Relaxed structures from a DFT study of Si(CH3)2 adsorbed on Ru(0001)

They can include metastable forms and reference structures, such as a clean host or a free molecule. Learned potentials proposed many of the starting structures, and made any amorphous part.

A slab (C2H6Ru64Si), relaxed in rev-vdW-DF2 with the first 32 atoms held:
73
Lattice="10.8425 0 0 -5.4212 9.3898 0 0 0 22.5" pbc="T T F"
Ru 0 1.565 6
Ru 2.711 1.565 6
Ru 5.421 1.565 6
Ru 8.132 1.565 6
Ru -1.355 3.912 6
Ru 1.355 3.912 6
Ru 4.066 3.912 6
Ru 6.777 3.912 6
Ru -2.711 6.26 6
Ru 0 6.26 6
Ru 2.711 6.26 6
Ru 5.421 6.26 6
Ru -4.066 8.607 6
Ru -1.355 8.607 6
Ru 1.355 8.607 6
Ru 4.066 8.607 6
Ru 1.355 0.783 8.138
Ru 4.066 0.783 8.138
Ru 6.777 0.783 8.138
Ru 9.487 0.783 8.138
Ru 0 3.13 8.138
Ru 2.711 3.13 8.138
Ru 5.421 3.13 8.138
Ru 8.132 3.13 8.138
Ru -1.355 5.477 8.138
Ru 1.355 5.477 8.138
Ru 4.066 5.477 8.138
Ru 6.777 5.477 8.138
Ru -2.711 7.825 8.138
Ru 0 7.825 8.138
Ru 2.711 7.825 8.138
Ru 5.421 7.825 8.138
Ru 8.141 1.558 10.246
Ru 0.011 6.256 10.246
Ru 0.004 1.56 10.281
Ru 2.714 1.563 10.264
Ru 5.431 1.56 10.267
Ru -1.356 3.913 10.28
Ru 1.361 3.912 10.281
Ru 4.069 3.906 10.274
Ru 6.783 3.913 10.254
Ru -2.708 6.254 10.254
Ru 2.723 6.255 10.275
Ru 5.419 6.261 10.273
Ru -4.059 8.608 10.274
Ru -1.347 8.601 10.267
Ru 1.364 8.602 10.268
Ru 4.076 8.599 10.275
Ru 1.373 0.756 12.327
Ru 4.065 0.783 12.33
Ru 6.788 0.79 12.331
Ru 9.479 0.753 12.329
Ru 2.742 3.128 12.327
Ru 5.428 3.126 12.331
Ru 1.377 5.499 12.329
Ru 4.068 5.468 12.335
Ru 6.769 5.482 12.328
Ru -2.704 7.821 12.331
Ru -0.001 7.811 12.331
Ru 2.71 7.825 12.332
Ru 5.431 7.828 12.335
Ru 0.02 3.118 12.399
Ru 8.087 3.089 12.368
Ru -1.342 5.537 12.369
H 0.725 2.71 14.319
Si -1.64 4.077 14.259
C -0.082 3.176 14.959
H -0.445 2.338 15.575
H 0.462 3.909 15.575
H 7.371 5.154 15.571
C -2.556 4.602 15.824
H 8.014 3.712 16.414
H -1.909 5.246 16.441

A slab (C2H6Ru64Si), relaxed in rev-vdW-DF2 with the first 32 atoms held:
73
Lattice="10.8425 0 0 -5.4212 9.3898 0 0 0 22.5" pbc="T T F"
Ru 0 1.565 6
Ru 2.711 1.565 6
Ru 5.421 1.565 6
Ru 8.132 1.565 6
Ru -1.355 3.912 6
Ru 1.355 3.912 6
Ru 4.066 3.912 6
Ru 6.777 3.912 6
Ru -2.711 6.26 6
Ru 0 6.26 6
Ru 2.711 6.26 6
Ru 5.421 6.26 6
Ru -4.066 8.607 6
Ru -1.355 8.607 6
Ru 1.355 8.607 6
Ru 4.066 8.607 6
Ru 1.355 0.783 8.138
Ru 4.066 0.783 8.138
Ru 6.777 0.783 8.138
Ru 9.487 0.783 8.138
Ru 0 3.13 8.138
Ru 2.711 3.13 8.138
Ru 5.421 3.13 8.138
Ru 8.132 3.13 8.138
Ru -1.355 5.477 8.138
Ru 1.355 5.477 8.138
Ru 4.066 5.477 8.138
Ru 6.777 5.477 8.138
Ru -2.711 7.825 8.138
Ru 0 7.825 8.138
Ru 2.711 7.825 8.138
Ru 5.421 7.825 8.138
Ru 4.069 3.904 10.247
Ru 1.36 8.604 10.245
Ru 0.006 1.565 10.273
Ru 2.715 1.559 10.273
Ru 5.428 1.559 10.271
Ru 8.137 1.56 10.265
Ru -1.346 3.91 10.264
Ru 1.365 3.908 10.28
Ru 6.78 3.907 10.266
Ru -2.698 6.255 10.274
Ru 0.007 6.259 10.28
Ru 2.723 6.26 10.28
Ru 5.427 6.263 10.255
Ru -4.051 8.607 10.272
Ru -1.353 8.603 10.275
Ru 4.077 8.601 10.256
Ru 1.356 0.786 12.334
Ru 4.074 0.785 12.332
Ru 6.786 0.768 12.331
Ru 9.483 0.78 12.331
Ru -0.01 3.1 12.327
Ru 2.723 3.1 12.328
Ru 5.418 3.14 12.331
Ru 8.135 3.13 12.33
Ru -1.381 5.477 12.327
Ru 6.774 5.471 12.33
Ru -2.705 7.816 12.335
Ru -0.013 7.843 12.327
Ru 5.438 7.83 12.328
Ru 4.119 5.435 12.368
Ru 1.339 5.467 12.399
Ru 2.705 7.885 12.373
H 0.634 5.064 14.316
Si 3.006 6.422 14.26
C 1.442 5.528 14.955
H 1.802 4.689 15.572
H 0.9 6.262 15.571
H 4.85 7.464 15.582
C 3.922 6.933 15.829
H 4.171 6.04 16.425
H 3.284 7.592 16.439

A slab (C2H6Ru64Si), relaxed in rev-vdW-DF2 with the first 32 atoms held:
73
Lattice="10.8425 0 0 -5.4212 9.3898 0 0 0 22.5" pbc="T T F"
Ru 0 1.565 6
Ru 2.711 1.565 6
Ru 5.421 1.565 6
Ru 8.132 1.565 6
Ru -1.355 3.912 6
Ru 1.355 3.912 6
Ru 4.066 3.912 6
Ru 6.777 3.912 6
Ru -2.711 6.26 6
Ru 0 6.26 6
Ru 2.711 6.26 6
Ru 5.421 6.26 6
Ru -4.066 8.607 6
Ru -1.355 8.607 6
Ru 1.355 8.607 6
Ru 4.066 8.607 6
Ru 1.355 0.783 8.138
Ru 4.066 0.783 8.138
Ru 6.777 0.783 8.138
Ru 9.487 0.783 8.138
Ru 0 3.13 8.138
Ru 2.711 3.13 8.138
Ru 5.421 3.13 8.138
Ru 8.132 3.13 8.138
Ru -1.355 5.477 8.138
Ru 1.355 5.477 8.138
Ru 4.066 5.477 8.138
Ru 6.777 5.477 8.138
Ru -2.711 7.825 8.138
Ru 0 7.825 8.138
Ru 2.711 7.825 8.138
Ru 5.421 7.825 8.138
Ru 0.009 1.558 10.246
Ru 2.721 6.256 10.246
Ru 2.714 1.56 10.281
Ru 5.425 1.563 10.264
Ru 8.141 1.56 10.267
Ru -1.349 3.913 10.254
Ru 1.355 3.913 10.28
Ru 4.072 3.912 10.281
Ru 6.779 3.906 10.274
Ru -2.713 6.261 10.273
Ru 0.003 6.254 10.254
Ru 5.434 6.256 10.275
Ru -4.056 8.599 10.275
Ru -1.348 8.608 10.274
Ru 1.364 8.601 10.267
Ru 4.074 8.602 10.268
Ru 1.347 0.753 12.329
Ru 4.084 0.756 12.327
Ru 6.776 0.783 12.33
Ru 9.499 0.791 12.331
Ru 5.453 3.128 12.327
Ru 8.139 3.126 12.331
Ru -1.363 5.481 12.328
Ru 4.087 5.499 12.329
Ru 6.778 5.468 12.335
Ru -2.701 7.828 12.335
Ru 0.007 7.821 12.331
Ru 2.709 7.811 12.331
Ru 5.421 7.825 12.332
Ru -0.044 3.089 12.369
Ru 2.731 3.118 12.399
Ru 1.369 5.537 12.369
H 3.437 2.709 14.317
Si 1.072 4.076 14.259
C 2.63 3.174 14.957
H 2.267 2.335 15.572
H 3.174 3.906 15.575
H -0.759 5.153 15.572
C 0.162 4.61 15.825
H -0.1 3.725 16.427
H 0.807 5.266 16.43

A slab (C2H6Ru64Si), relaxed in rev-vdW-DF2 with the first 32 atoms held:
73
Lattice="10.8425 0 0 -5.4212 9.3898 0 0 0 22.5" pbc="T T F"
Ru 0 1.565 6
Ru 2.711 1.565 6
Ru 5.421 1.565 6
Ru 8.132 1.565 6
Ru -1.355 3.912 6
Ru 1.355 3.912 6
Ru 4.066 3.912 6
Ru 6.777 3.912 6
Ru -2.711 6.26 6
Ru 0 6.26 6
Ru 2.711 6.26 6
Ru 5.421 6.26 6
Ru -4.066 8.607 6
Ru -1.355 8.607 6
Ru 1.355 8.607 6
Ru 4.066 8.607 6
Ru 1.355 0.783 8.138
Ru 4.066 0.783 8.138
Ru 6.777 0.783 8.138
Ru 9.487 0.783 8.138
Ru 0 3.13 8.138
Ru 2.711 3.13 8.138
Ru 5.421 3.13 8.138
Ru 8.132 3.13 8.138
Ru -1.355 5.477 8.138
Ru 1.355 5.477 8.138
Ru 4.066 5.477 8.138
Ru 6.777 5.477 8.138
Ru -2.711 7.825 8.138
Ru 0 7.825 8.138
Ru 2.711 7.825 8.138
Ru 5.421 7.825 8.138
Ru 6.78 3.904 10.247
Ru 4.071 8.604 10.244
Ru 0.005 1.56 10.265
Ru 2.717 1.565 10.273
Ru 5.426 1.559 10.273
Ru 8.138 1.559 10.271
Ru -1.351 3.907 10.266
Ru 1.365 3.91 10.264
Ru 4.075 3.908 10.28
Ru -2.705 6.263 10.255
Ru 0.013 6.255 10.275
Ru 2.717 6.259 10.28
Ru 5.434 6.26 10.28
Ru -4.055 8.601 10.256
Ru -1.34 8.607 10.272
Ru 1.357 8.603 10.275
Ru 1.352 0.78 12.331
Ru 4.066 0.786 12.334
Ru 6.785 0.785 12.332
Ru 9.497 0.768 12.331
Ru 0.003 3.13 12.33
Ru 2.701 3.1 12.328
Ru 5.434 3.101 12.328
Ru 8.129 3.14 12.331
Ru -1.357 5.471 12.33
Ru 1.33 5.477 12.327
Ru -2.694 7.83 12.328
Ru 0.006 7.816 12.335
Ru 2.698 7.843 12.327
Ru 6.829 5.435 12.368
Ru 4.05 5.467 12.399
Ru 5.416 7.885 12.372
H 3.353 5.065 14.319
Si 5.721 6.425 14.261
C 4.161 5.53 14.959
H 4.52 4.691 15.576
H 3.617 6.264 15.574
H -3.277 7.481 15.572
C 6.639 6.948 15.825
H 6.891 6.061 16.428
H 6 7.612 16.43
